Cu2In5GaP4S4 (I-42m)

Cu2In5GaP4S4 was built from CuIn3P2S2 (P-4m2; itself a constructed crystal) by replacing 16.7% of the In by Ga in an ordered pattern.

How was it computed?
VASP relaxed the cell in r2SCAN, with PBE PAW potentials (P, S, Cu, Ga_d, In_d), a 500 eV cutoff, Gaussian smearing of 0.02 eV. That geometry also served for the hybrid HSE06 (VASP).

Computing times, on virtual CPUs of a shared AMD EPYC server
Method | k-points | One run
r2SCAN (VASP) | 4×4×4 | 4.7 min on 16 CPUs
HSE06 (VASP) | 3×3×3 | 13 min on 16 CPUs
One run is the wall time to compute the 16-atom cell from scratch, at fixed geometry with those k-points, plus any analysis of its bands, orbitals and charges, which differs between methods.

The formation energy's elemental references include orthorhombic P and the S8 molecule.

Where are the atoms?
The crystal is tetragonal (I-42m). Its primitive cell in POSCAR format:
Cu2In5GaP4S4
1.0
-4.0332 4.0332 0
-4.0332 -4.0332 0
4.0332 0 11.1768
P S Cu Ga In
4 4 2 1 5
Direct
0.4245 0.95 0.3745
0.95 0.4245 0.3745
0.0755 0.0755 0.6255
0.55 0.55 0.6255
0.7011 0.1941 0.8951
0.1941 0.7011 0.8951
0.7989 0.7989 0.1049
0.3059 0.3059 0.1049
0.0024 0.0024 0.0048
0.4976 0.4976 0.9952
0.25 0.25 0.5
0.75 0.75 0.5
0.1191 0.6191 0.2383
0.6191 0.1191 0.2383
0.3809 0.8809 0.7617
0.8809 0.3809 0.7617

What is known of its stability?
At 0 K, the machine-learned potential PET-OMAD-S finds no imaginary vibration in a supercell of 64 atoms.

What does the calculation predict?
Band gap (eV): r2SCAN gives 0.44, HSE06 gives 1.19
Formation energy (eV/atom): r2SCAN gives −0.512
Volume per atom (Å³): r2SCAN gives 22.73

In r2SCAN the gap is direct in this ordered cell; the valence edge is mainly Cu d and S p. SOGGA11 in the program VASP disagrees on the formation energy, giving −0.286 eV/atom. The machine-learned potential PET-OMAD-S disagrees on the formation energy, giving −0.372 eV/atom.